Relaxed point defects in CdAlSbS (R3m)

Each is one defect in a periodic cell, named by the atoms that it adds and removes. Nearby atoms may have rearranged, and its site needn't be the most stable one. Unless it was free, the lattice is the bulk crystal's, which may come from another functional.

Cr in place of one Cd atom (Al12Cd11CrS12Sb12, charge +4, atomic moments summing to 3.2 μB), loosely relaxed in r2SCAN+rVV10:
48
Lattice="-8.5332 2.4633 -6.8494 -2.1333 -8.6216 -6.8494 -10.6665 1.2317 6.8494" pbc="T T T"
Cr -10.701 -6.179 -13.457
Al -10.608 -3.712 -10.643
Sb -12.818 -4.956 -9.59
Sb -8.56 -4.942 -9.566
Cd -10.692 -1.283 -6.862
Cd -12.814 -4.952 -6.813
Cd -8.591 -4.958 -6.788
Cd -4.282 -4.951 -6.819
Cd -17.032 -4.931 -6.785
Cd -14.952 -1.236 -6.812
Cd -6.433 -1.232 -6.815
S -10.608 1.25 -6.087
S -6.425 -6.175 -5.988
S -17.083 -2.471 -5.959
S -12.821 -2.48 -5.988
S -8.561 -2.478 -5.984
S -14.919 -6.193 -5.909
S -10.718 -6.182 -5.888
Al -4.228 -2.442 -3.767
Al -10.604 1.262 -3.807
Al -6.387 1.285 -3.783
Al -14.879 -6.132 -3.651
Al -6.343 -6.127 -3.74
Al -17.017 -2.435 -3.711
Al -12.741 -2.427 -3.74
Al -8.479 -2.433 -3.736
Al -14.876 1.273 -3.739
Al -10.616 -6.122 -3.629
Sb -2.183 -3.746 -2.777
Sb -12.795 0.008 -2.755
Sb -4.322 -0.018 -2.779
Sb -8.525 -7.405 -2.696
Sb -14.935 -3.687 -2.724
Sb -10.68 -3.671 -2.696
Sb -6.42 -3.709 -2.731
Sb -17.066 -0.008 -2.719
Sb -8.565 -0.005 -2.738
Cd -12.805 -0.001 0.016
Cd -8.564 0.01 0.039
Cd -4.312 0.001 -0.013
Cd -10.648 -3.651 0.064
S -12.779 -5.049 0.785
S -14.952 -1.242 0.839
S -17.172 2.534 0.795
S -10.689 -1.193 0.943
S -6.423 -1.234 0.862
Al -10.62 -1.194 3.201
Sb -10.701 1.215 4.339

Cr in place of one Cd atom (Al12Cd11CrS12Sb12, charge +2, atomic moments summing to 3.3 μB), loosely relaxed in r2SCAN+rVV10:
48
Lattice="-8.5332 2.4633 -6.8494 -2.1333 -8.6216 -6.8494 -10.6665 1.2317 6.8494" pbc="T T T"
Cr -10.64 -6.155 -13.459
Al -10.653 -3.702 -10.602
Sb -12.811 -4.928 -9.606
Sb -8.558 -4.938 -9.603
Cd -10.671 -1.244 -6.874
Cd -8.594 -4.96 -6.831
Cd -17.042 -4.949 -6.814
Cd -12.807 -4.938 -6.836
Cd -4.311 -4.923 -6.844
Cd -6.421 -1.272 -6.844
Cd -14.95 -1.239 -6.843
S -10.576 1.283 -6.051
S -6.435 -6.168 -5.974
S -17.093 -2.476 -5.968
S -12.807 -2.462 -5.979
S -8.561 -2.487 -5.973
S -14.91 -6.182 -5.896
S -10.718 -6.186 -5.888
Al -10.617 1.262 -3.762
Al -6.387 -6.14 -3.707
Al -17.053 -2.456 -3.703
Al -8.51 -2.461 -3.705
Al -4.248 -2.453 -3.721
Al -12.77 -2.441 -3.713
Al -6.398 1.246 -3.749
Al -14.902 1.25 -3.711
Al -14.89 -6.142 -3.619
Al -10.651 -6.146 -3.611
Sb -6.401 -3.695 -2.753
Sb -2.148 -3.714 -2.785
Sb -12.78 0.016 -2.777
Sb -8.546 -0.006 -2.759
Sb -4.291 -0.003 -2.783
Sb -8.525 -7.402 -2.723
Sb -14.935 -3.669 -2.746
Sb -10.677 -3.674 -2.723
Sb -17.05 -0.014 -2.745
Cd -10.679 -3.664 0.036
Cd -12.787 0.009 -0.004
Cd -8.549 0.002 0.014
Cd -4.28 0.003 -0.022
S -12.845 -5.017 0.805
S -17.156 2.465 0.809
S -14.932 -1.231 0.865
S -6.405 -1.235 0.873
S -10.677 -1.198 0.951
Al -10.631 -1.201 3.229
Sb -10.672 1.231 4.327

Cr in place of one Cd atom (Al12Cd11CrS12Sb12, atomic moments summing to 3.3 μB), loosely relaxed in r2SCAN+rVV10:
48
Lattice="-8.5332 2.4633 -6.8494 -2.1333 -8.6216 -6.8494 -10.6665 1.2317 6.8494" pbc="T T T"
Cr -10.661 -6.163 -13.46
Al -10.673 -3.7 -10.573
Sb -12.798 -4.93 -9.635
Sb -8.552 -4.933 -9.618
Cd -12.793 -4.934 -6.864
Cd -10.663 -1.235 -6.878
Cd -17.037 -4.944 -6.834
Cd -8.575 -4.949 -6.849
S -6.414 -6.158 -5.967
S -17.076 -2.465 -5.958
S -12.803 -2.466 -5.966
S -8.542 -2.474 -5.966
S -10.618 1.258 -6.031
S -14.896 -6.176 -5.901
S -10.703 -6.176 -5.884
Al -6.41 -6.163 -3.685
Al -17.082 -2.47 -3.677
Al -12.805 -2.463 -3.683
Al -8.545 -2.471 -3.684
Al -4.272 -2.467 -3.693
Al -14.936 1.228 -3.681
Al -10.664 1.235 -3.73
Al -6.409 1.233 -3.719
Al -14.902 -6.169 -3.608
Al -10.693 -6.171 -3.584
Sb -14.94 -3.681 -2.764
Sb -6.406 -3.697 -2.779
Sb -2.139 -3.705 -2.791
Sb -17.061 -0.009 -2.767
Sb -12.786 0.008 -2.792
Sb -8.537 0.003 -2.79
Sb -4.278 -0.001 -2.793
Sb -8.524 -7.401 -2.748
Sb -10.673 -3.681 -2.748
Cd -14.932 -3.693 -0.007
Cd -10.67 -3.657 0.016
Cd -6.404 -3.695 -0.014
Cd -17.066 0 -0.01
Cd -12.775 0.014 -0.024
Cd -8.535 0.014 -0.015
Cd -4.265 0.004 -0.025
S -12.797 -4.986 0.828
S -17.11 2.49 0.834
S -14.922 -1.223 0.877
S -10.662 -1.186 0.949
S -6.405 -1.231 0.885
Al -10.665 -1.196 3.243
Sb -10.668 1.234 4.311

Cr in place of one Cd atom (Al12Cd11CrS12Sb12, charge -2, atomic moments summing to 3.3 μB), relaxed in r2SCAN+rVV10:
48
Lattice="-8.5332 2.4633 -6.8494 -2.1333 -8.6216 -6.8494 -10.6665 1.2317 6.8494" pbc="T T T"
Cr -10.656 -6.154 -13.409
Al -10.671 -3.695 -10.571
Sb -12.798 -4.926 -9.626
Sb -8.546 -4.93 -9.616
Cd -10.664 -1.193 -6.855
Cd -17.088 -4.956 -6.838
Cd -12.803 -4.922 -6.848
Cd -8.544 -4.932 -6.84
S -6.398 -6.164 -5.969
S -17.087 -2.473 -5.961
S -12.802 -2.453 -5.963
S -8.538 -2.458 -5.968
S -10.604 1.265 -5.989
S -14.921 -6.16 -5.941
S -10.684 -6.167 -5.94
Al -14.872 -6.202 -3.653
Al -10.739 -6.199 -3.65
Al -6.408 -6.166 -3.693
Al -17.075 -2.466 -3.681
Al -12.812 -2.466 -3.682
Al -8.547 -2.465 -3.692
Al -4.262 -2.46 -3.688
Al -14.941 1.228 -3.68
Al -10.662 1.236 -3.725
Al -6.405 1.231 -3.72
Sb -8.543 -7.385 -2.771
Sb -14.94 -3.709 -2.773
Sb -10.672 -3.704 -2.772
Sb -6.402 -3.695 -2.78
Sb -2.128 -3.696 -2.78
Sb -17.08 0.003 -2.771
Sb -12.793 0.005 -2.778
Sb -8.534 0.003 -2.777
Sb -4.264 0.006 -2.782
Cd -14.902 -3.703 0.009
Cd -10.704 -3.695 0.011
Cd -6.418 -3.704 0
Cd -17.059 0.031 0.01
Cd -12.785 0.008 0.003
Cd -8.529 -0.002 0.002
Cd -4.228 -0.017 -0.005
S -12.8 -4.985 0.863
S -14.924 -1.225 0.883
S -10.661 -1.218 0.91
S -6.391 -1.237 0.888
S -17.116 2.491 0.866
Al -10.674 -1.156 3.198
Sb -10.669 1.231 4.298

Cr in place of one Cd atom (Al12Cd11CrS12Sb12, charge -1, atomic moments summing to 3.8 μB), relaxed in r2SCAN+rVV10:
48
Lattice="-8.5332 2.4633 -6.8494 -2.1333 -8.6216 -6.8494 -10.6665 1.2317 6.8494" pbc="T T T"
Cr -10.669 -6.16 -13.4
Al -10.669 -3.692 -10.567
Sb -12.798 -4.928 -9.63
Sb -8.545 -4.93 -9.618
Cd -12.797 -4.931 -6.865
Cd -8.54 -4.93 -6.855
Cd -10.667 -1.199 -6.869
Cd -17.079 -4.953 -6.845
S -6.397 -6.161 -5.966
S -17.076 -2.467 -5.96
S -12.806 -2.465 -5.96
S -8.536 -2.459 -5.966
S -10.631 1.249 -5.984
S -14.916 -6.163 -5.942
S -10.676 -6.162 -5.936
Al -6.41 -6.166 -3.684
Al -17.072 -2.464 -3.675
Al -12.811 -2.472 -3.672
Al -8.547 -2.467 -3.684
Al -4.261 -2.46 -3.68
Al -14.945 1.23 -3.671
Al -10.671 1.23 -3.716
Al -6.398 1.231 -3.715
Al -14.865 -6.207 -3.648
Al -10.743 -6.202 -3.639
Sb -8.545 -7.384 -2.764
Sb -14.941 -3.712 -2.772
Sb -10.671 -3.707 -2.766
Sb -6.402 -3.694 -2.776
Sb -2.125 -3.695 -2.779
Sb -17.085 0.005 -2.77
Sb -12.8 0 -2.774
Sb -8.534 0.004 -2.781
Sb -4.262 0.007 -2.78
Cd -14.896 -3.704 -0.007
Cd -10.696 -3.69 0.003
Cd -6.409 -3.698 -0.012
Cd -17.058 0.037 -0.006
Cd -12.787 0.008 -0.012
Cd -8.535 0.007 -0.015
Cd -4.234 -0.017 -0.018
S -12.796 -4.97 0.864
S -14.928 -1.227 0.886
S -10.663 -1.213 0.908
S -6.403 -1.233 0.891
S -17.102 2.488 0.867
Al -10.676 -1.147 3.203
Sb -10.671 1.231 4.306

Cr in place of one Cd atom (Al12Cd11CrS12Sb12, charge +1, atomic moments summing to 2.8 μB), relaxed in r2SCAN+rVV10:
48
Lattice="-8.5332 2.4633 -6.8494 -2.1333 -8.6216 -6.8494 -10.6665 1.2317 6.8494" pbc="T T T"
Cr -10.628 -6.147 -13.45
Al -10.674 -3.705 -10.582
Sb -12.811 -4.917 -9.616
Sb -8.56 -4.939 -9.622
Cd -4.307 -4.915 -6.858
Cd -6.411 -1.273 -6.859
Cd -10.66 -1.229 -6.879
Cd -8.594 -4.96 -6.85
Cd -17.035 -4.948 -6.83
Cd -12.8 -4.925 -6.847
S -6.432 -6.162 -5.97
S -17.088 -2.475 -5.964
S -12.799 -2.451 -5.971
S -8.556 -2.486 -5.97
S -10.566 1.292 -6.029
S -14.9 -6.174 -5.893
S -10.718 -6.186 -5.884
Al -6.409 -6.153 -3.693
Al -17.08 -2.47 -3.69
Al -8.535 -2.475 -3.694
Al -4.262 -2.46 -3.704
Al -12.79 -2.444 -3.696
Al -14.917 1.232 -3.694
Al -6.413 1.233 -3.732
Al -10.627 1.259 -3.733
Al -14.897 -6.151 -3.605
Al -10.672 -6.162 -3.597
Sb -14.938 -3.667 -2.767
Sb -6.405 -3.696 -2.772
Sb -2.141 -3.706 -2.793
Sb -17.05 -0.017 -2.765
Sb -12.77 0.021 -2.786
Sb -8.536 -0.014 -2.772
Sb -4.28 0.001 -2.793
Sb -8.528 -7.406 -2.74
Sb -10.681 -3.683 -2.738
Cd -10.675 -3.662 0.023
Cd -6.41 -3.699 -0.007
Cd -12.772 0.016 -0.012
Cd -8.534 0.002 0
Cd -4.265 0.008 -0.029
S -12.843 -5.01 0.814
S -17.15 2.464 0.815
S -14.922 -1.224 0.873
S -6.392 -1.234 0.879
S -10.664 -1.196 0.955
Al -10.644 -1.204 3.243
Sb -10.669 1.231 4.337

Cr in place of one Cd atom (Al12Cd11CrS12Sb12, charge +3, atomic moments summing to 2.8 μB), relaxed in r2SCAN+rVV10:
48
Lattice="-8.5332 2.4633 -6.8494 -2.1333 -8.6216 -6.8494 -10.6665 1.2317 6.8494" pbc="T T T"
Cr -10.699 -6.178 -13.455
Al -10.62 -3.711 -10.626
Sb -12.81 -4.939 -9.604
Sb -8.551 -4.93 -9.571
Cd -10.688 -1.281 -6.873
Cd -12.807 -4.95 -6.83
Cd -8.59 -4.958 -6.797
Cd -17.031 -4.932 -6.802
Cd -4.285 -4.944 -6.824
Cd -14.946 -1.238 -6.836
Cd -6.429 -1.235 -6.82
S -10.611 1.251 -6.077
S -6.425 -6.174 -5.981
S -17.08 -2.469 -5.961
S -12.818 -2.479 -5.983
S -8.56 -2.477 -5.976
S -14.912 -6.187 -5.907
S -10.717 -6.185 -5.885
Al -10.612 1.262 -3.79
Al -6.393 1.282 -3.768
Al -6.369 -6.131 -3.722
Al -8.495 -2.45 -3.717
Al -4.24 -2.45 -3.743
Al -17.031 -2.443 -3.706
Al -12.755 -2.439 -3.726
Al -14.89 1.26 -3.725
Al -14.891 -6.131 -3.64
Al -10.641 -6.14 -3.614
Sb -2.16 -3.729 -2.785
Sb -12.789 0.009 -2.766
Sb -8.551 -0.001 -2.753
Sb -4.307 -0.008 -2.784
Sb -8.524 -7.406 -2.71
Sb -14.936 -3.677 -2.726
Sb -10.677 -3.674 -2.709
Sb -6.404 -3.697 -2.747
Sb -17.057 -0.011 -2.723
Cd -10.65 -3.654 0.047
Cd -12.799 0.002 0.006
Cd -8.558 0.009 0.023
Cd -4.312 0.002 -0.022
S -12.784 -5.045 0.793
S -17.168 2.532 0.802
S -14.943 -1.236 0.853
S -10.682 -1.193 0.945
S -6.42 -1.237 0.867
Al -10.622 -1.205 3.211
Sb -10.701 1.215 4.338

Cr in place of one Cd atom (Al12Cd11CrS12Sb12, charge +1, atomic moments summing to 2.8 μB), relaxed in HSE06:
48
Lattice="-8.5332 2.4633 -6.8494 -2.1333 -8.6216 -6.8494 -10.6665 1.2317 6.8494" pbc="T T T"
Cr -10.633 -6.143 -13.475
Al -10.666 -3.687 -10.577
Sb -12.808 -4.922 -9.618
Sb -8.559 -4.942 -9.634
Cd -8.578 -4.951 -6.861
Cd -4.301 -4.922 -6.86
Cd -6.412 -1.265 -6.861
Cd -10.668 -1.224 -6.863
Cd -17.049 -4.945 -6.83
Cd -12.803 -4.927 -6.847
S -6.43 -6.163 -5.968
S -17.084 -2.472 -5.967
S -12.805 -2.459 -5.963
S -8.555 -2.485 -5.968
S -10.627 1.257 -5.99
S -14.912 -6.172 -5.907
S -10.7 -6.178 -5.916
Al -6.396 -6.151 -3.694
Al -17.072 -2.466 -3.694
Al -8.526 -2.463 -3.695
Al -4.255 -2.457 -3.699
Al -12.792 -2.448 -3.688
Al -14.918 1.231 -3.686
Al -10.649 1.244 -3.712
Al -6.393 1.227 -3.731
Al -14.873 -6.159 -3.623
Al -10.664 -6.158 -3.634
Sb -14.944 -3.682 -2.767
Sb -6.408 -3.697 -2.767
Sb -2.138 -3.694 -2.779
Sb -17.064 -0.013 -2.767
Sb -12.79 0.007 -2.768
Sb -8.537 -0.006 -2.771
Sb -4.271 -0.002 -2.781
Sb -8.533 -7.402 -2.746
Sb -10.68 -3.688 -2.746
Cd -10.679 -3.673 0.02
Cd -6.408 -3.697 -0.004
Cd -12.785 0.01 -0.002
Cd -8.538 -0.002 0.001
Cd -4.264 -0.001 -0.014
S -12.833 -4.965 0.832
S -17.115 2.454 0.828
S -14.936 -1.233 0.88
S -10.67 -1.208 0.94
S -6.4 -1.235 0.888
Al -10.639 -1.18 3.224
Sb -10.65 1.241 4.307

Cr in place of one Cd atom (Al12Cd11CrS12Sb12, atomic moments summing to 3.4 μB), loosely relaxed in HSE06:
48
Lattice="-8.5332 2.4633 -6.8494 -2.1333 -8.6216 -6.8494 -10.6665 1.2317 6.8494" pbc="T T T"
Cr -10.667 -6.163 -13.471
Al -10.672 -3.698 -10.558
Sb -12.797 -4.93 -9.628
Sb -8.547 -4.939 -9.623
Cd -12.79 -4.935 -6.862
Cd -8.566 -4.944 -6.855
Cd -10.665 -1.239 -6.882
Cd -17.035 -4.935 -6.843
S -6.414 -6.16 -5.964
S -17.071 -2.464 -5.955
S -12.803 -2.466 -5.965
S -8.542 -2.473 -5.964
S -10.641 1.248 -6.023
S -14.904 -6.17 -5.911
S -10.69 -6.171 -5.895
Al -6.407 -6.163 -3.68
Al -17.079 -2.467 -3.673
Al -12.808 -2.466 -3.681
Al -8.541 -2.465 -3.681
Al -4.272 -2.461 -3.689
Al -14.941 1.229 -3.681
Al -10.665 1.232 -3.722
Al -6.405 1.226 -3.711
Al -14.896 -6.181 -3.616
Al -10.704 -6.18 -3.595
Sb -8.527 -7.396 -2.754
Sb -14.94 -3.693 -2.766
Sb -10.67 -3.684 -2.755
Sb -6.4 -3.695 -2.775
Sb -2.138 -3.698 -2.791
Sb -17.069 -0.002 -2.763
Sb -12.79 0.006 -2.783
Sb -8.535 0.006 -2.774
Sb -4.272 0.004 -2.784
Cd -14.935 -3.695 -0.014
Cd -10.662 -3.663 0.006
Cd -6.401 -3.693 -0.017
Cd -17.065 -0.002 -0.011
Cd -12.779 0.014 -0.017
Cd -8.537 0.015 -0.013
Cd -4.272 0.008 -0.033
S -12.797 -4.965 0.844
S -17.095 2.486 0.841
S -14.926 -1.23 0.879
S -10.666 -1.199 0.934
S -6.404 -1.229 0.884
Al -10.668 -1.187 3.229
Sb -10.67 1.228 4.311

Cr in place of one Cd atom (Al12Cd11CrS12Sb12, charge -1, atomic moments summing to 3.8 μB), relaxed in HSE06:
48
Lattice="-8.5332 2.4633 -6.8494 -2.1333 -8.6216 -6.8494 -10.6665 1.2317 6.8494" pbc="T T T"
Cr -10.676 -6.167 -13.401
Al -10.67 -3.69 -10.561
Sb -12.793 -4.929 -9.626
Sb -8.542 -4.933 -9.628
Cd -17.083 -4.947 -6.852
Cd -12.796 -4.931 -6.866
Cd -8.536 -4.927 -6.864
Cd -10.663 -1.197 -6.868
S -6.402 -6.159 -5.961
S -17.074 -2.464 -5.958
S -12.805 -2.465 -5.96
S -8.535 -2.463 -5.961
S -10.66 1.235 -5.969
S -14.923 -6.16 -5.946
S -10.671 -6.16 -5.943
Al -14.864 -6.209 -3.651
Al -6.407 -6.168 -3.678
Al -17.07 -2.462 -3.671
Al -12.811 -2.473 -3.671
Al -8.548 -2.463 -3.678
Al -4.261 -2.457 -3.676
Al -14.946 1.23 -3.67
Al -10.672 1.228 -3.705
Al -6.397 1.225 -3.711
Al -10.742 -6.2 -3.645
Sb -8.549 -7.382 -2.772
Sb -14.939 -3.717 -2.772
Sb -10.672 -3.709 -2.771
Sb -6.401 -3.693 -2.78
Sb -2.12 -3.692 -2.779
Sb -17.088 0.01 -2.772
Sb -12.8 -0.002 -2.769
Sb -8.532 0.007 -2.775
Sb -4.258 0.013 -2.776
Cd -14.896 -3.708 -0.01
Cd -10.697 -3.697 -0.004
Cd -6.406 -3.695 -0.014
Cd -17.06 0.039 -0.008
Cd -12.789 0.008 -0.007
Cd -8.537 0.007 -0.017
Cd -4.233 -0.013 -0.018
S -12.798 -4.95 0.873
S -14.932 -1.231 0.889
S -10.665 -1.221 0.902
S -6.404 -1.231 0.891
S -17.082 2.477 0.874
Al -10.676 -1.146 3.198
Sb -10.663 1.233 4.291

Cr in place of one Cd atom (Al12Cd11CrS12Sb12, charge +4, atomic moments summing to 3.4 μB), relaxed in HSE06:
48
Lattice="-8.5332 2.4633 -6.8494 -2.1333 -8.6216 -6.8494 -10.6665 1.2317 6.8494" pbc="T T T"
Cr -10.693 -6.175 -13.461
Al -10.603 -3.67 -10.642
Sb -12.826 -4.962 -9.593
Sb -8.581 -4.957 -9.58
Cd -8.578 -4.951 -6.804
Cd -17.053 -4.941 -6.787
Cd -12.814 -4.948 -6.816
Cd -4.285 -4.941 -6.817
Cd -10.686 -1.255 -6.835
Cd -14.947 -1.236 -6.812
Cd -6.422 -1.239 -6.815
S -6.427 -6.171 -5.986
S -17.085 -2.472 -5.977
S -12.817 -2.479 -5.982
S -8.558 -2.481 -5.985
S -10.658 1.234 -6.044
S -14.927 -6.184 -5.927
S -10.705 -6.177 -5.919
Al -4.217 -2.437 -3.76
Al -10.613 1.259 -3.792
Al -6.343 1.269 -3.788
Al -14.843 -6.132 -3.676
Al -10.615 -6.122 -3.667
Al -6.336 -6.122 -3.744
Al -17.014 -2.43 -3.734
Al -12.74 -2.426 -3.738
Al -8.47 -2.429 -3.743
Al -14.874 1.273 -3.738
Sb -2.174 -3.73 -2.753
Sb -4.313 -0.024 -2.752
Sb -8.545 -7.408 -2.703
Sb -14.959 -3.697 -2.723
Sb -10.693 -3.686 -2.701
Sb -6.43 -3.713 -2.725
Sb -17.082 -0.018 -2.72
Sb -12.818 -0.006 -2.74
Sb -8.575 -0.01 -2.741
Cd -12.807 -0.003 0.03
Cd -8.561 0.004 0.036
Cd -4.294 -0.005 0.015
Cd -10.673 -3.671 0.064
S -12.813 -4.982 0.81
S -17.118 2.477 0.814
S -14.951 -1.243 0.851
S -10.687 -1.209 0.925
S -6.424 -1.234 0.868
Al -10.6 -1.163 3.176
Sb -10.695 1.219 4.332

Cr in place of one Cd atom (Al12Cd11CrS12Sb12, charge +2, atomic moments summing to 3.4 μB), relaxed in HSE06:
48
Lattice="-8.5332 2.4633 -6.8494 -2.1333 -8.6216 -6.8494 -10.6665 1.2317 6.8494" pbc="T T T"
Cr -10.649 -6.154 -13.477
Al -10.648 -3.679 -10.599
Sb -12.809 -4.937 -9.608
Sb -8.565 -4.944 -9.619
Cd -10.678 -1.235 -6.851
Cd -8.579 -4.951 -6.843
Cd -17.054 -4.947 -6.82
Cd -12.811 -4.938 -6.839
Cd -4.302 -4.927 -6.845
Cd -6.419 -1.262 -6.844
Cd -14.947 -1.237 -6.845
S -6.432 -6.168 -5.968
S -17.089 -2.474 -5.972
S -12.814 -2.469 -5.968
S -8.56 -2.485 -5.968
S -10.641 1.249 -6.009
S -14.921 -6.177 -5.912
S -10.702 -6.177 -5.918
Al -6.372 -6.141 -3.705
Al -17.048 -2.453 -3.711
Al -4.242 -2.451 -3.712
Al -12.77 -2.442 -3.705
Al -8.505 -2.448 -3.705
Al -14.902 1.248 -3.705
Al -10.636 1.25 -3.741
Al -6.377 1.238 -3.749
Al -14.86 -6.151 -3.639
Al -10.646 -6.147 -3.647
Sb -14.946 -3.684 -2.752
Sb -6.411 -3.699 -2.758
Sb -2.14 -3.702 -2.77
Sb -17.067 -0.015 -2.751
Sb -12.801 0.004 -2.754
Sb -8.549 0 -2.759
Sb -4.277 -0.002 -2.774
Sb -8.531 -7.4 -2.736
Sb -10.677 -3.686 -2.737
Cd -10.683 -3.674 0.03
Cd -12.797 0.003 0.012
Cd -8.551 0 0.009
Cd -4.28 -0.005 -0.004
S -12.83 -4.968 0.825
S -17.113 2.456 0.825
S -14.943 -1.237 0.877
S -10.678 -1.211 0.937
S -6.415 -1.238 0.881
Al -10.623 -1.172 3.209
Sb -10.655 1.24 4.315

Cr in place of one Cd atom (Al12Cd11CrS12Sb12, charge -2, atomic moments summing to 3.4 μB), loosely relaxed in HSE06:
48
Lattice="-8.5332 2.4633 -6.8494 -2.1333 -8.6216 -6.8494 -10.6665 1.2317 6.8494" pbc="T T T"
Cr -10.666 -6.158 -13.403
Al -10.669 -3.69 -10.562
Sb -12.796 -4.926 -9.634
Sb -8.543 -4.931 -9.623
Cd -12.802 -4.923 -6.854
Cd -10.661 -1.194 -6.857
Cd -17.092 -4.951 -6.841
Cd -8.544 -4.932 -6.848
S -6.401 -6.161 -5.964
S -17.081 -2.469 -5.957
S -12.8 -2.454 -5.961
S -8.537 -2.463 -5.964
S -10.633 1.251 -5.975
S -14.924 -6.158 -5.942
S -10.683 -6.167 -5.939
Al -14.876 -6.199 -3.652
Al -6.407 -6.166 -3.687
Al -17.074 -2.466 -3.676
Al -12.811 -2.466 -3.678
Al -8.546 -2.466 -3.687
Al -4.262 -2.461 -3.684
Al -14.94 1.227 -3.677
Al -10.668 1.231 -3.713
Al -6.398 1.228 -3.712
Al -10.734 -6.197 -3.647
Sb -8.541 -7.387 -2.775
Sb -14.939 -3.705 -2.776
Sb -10.671 -3.702 -2.776
Sb -6.401 -3.694 -2.785
Sb -2.126 -3.692 -2.782
Sb -17.076 0.002 -2.776
Sb -12.797 0.002 -2.778
Sb -8.532 0.003 -2.784
Sb -4.262 0.003 -2.784
Cd -14.904 -3.704 0.005
Cd -10.702 -3.7 0.007
Cd -6.414 -3.7 -0.004
Cd -17.061 0.031 0.004
Cd -12.786 0.008 0.002
Cd -8.529 -0.001 -0.004
Cd -4.229 -0.012 -0.008
S -12.802 -4.965 0.876
S -14.927 -1.227 0.885
S -10.661 -1.221 0.909
S -6.392 -1.234 0.889
S -17.101 2.48 0.877
Al -10.673 -1.161 3.199
Sb -10.668 1.232 4.269

Cr in place of one Cd atom (Al12Cd11CrS12Sb12, charge +3, atomic moments summing to 2.9 μB), loosely relaxed in HSE06:
48
Lattice="-8.5332 2.4633 -6.8494 -2.1333 -8.6216 -6.8494 -10.6665 1.2317 6.8494" pbc="T T T"
Cr -10.69 -6.173 -13.463
Al -10.62 -3.671 -10.621
Sb -12.817 -4.947 -9.607
Sb -8.57 -4.946 -9.597
Cd -17.051 -4.94 -6.806
Cd -12.809 -4.947 -6.832
Cd -8.577 -4.95 -6.816
Cd -4.286 -4.937 -6.825
Cd -10.684 -1.255 -6.847
Cd -14.943 -1.236 -6.833
Cd -6.42 -1.241 -6.823
S -6.428 -6.169 -5.975
S -17.082 -2.472 -5.971
S -12.815 -2.48 -5.974
S -8.556 -2.48 -5.974
S -10.659 1.235 -6.033
S -14.923 -6.179 -5.92
S -10.704 -6.179 -5.912
Al -10.623 1.256 -3.772
Al -6.357 1.26 -3.768
Al -14.857 -6.14 -3.659
Al -6.36 -6.131 -3.722
Al -17.028 -2.44 -3.719
Al -12.753 -2.437 -3.721
Al -8.49 -2.443 -3.72
Al -4.231 -2.445 -3.734
Al -14.887 1.261 -3.721
Al -10.64 -6.14 -3.649
Sb -2.156 -3.715 -2.766
Sb -8.561 -0.004 -2.756
Sb -4.297 -0.012 -2.77
Sb -8.541 -7.406 -2.722
Sb -14.951 -3.691 -2.737
Sb -10.685 -3.69 -2.72
Sb -6.414 -3.703 -2.746
Sb -17.074 -0.014 -2.734
Sb -12.806 -0.002 -2.749
Cd -10.672 -3.673 0.046
Cd -12.803 0.001 0.02
Cd -8.557 0.005 0.019
Cd -4.294 -0.003 0.001
S -12.813 -4.977 0.821
S -17.113 2.477 0.825
S -14.945 -1.238 0.865
S -10.681 -1.209 0.929
S -6.422 -1.235 0.875
Al -10.611 -1.171 3.191
Sb -10.688 1.222 4.324
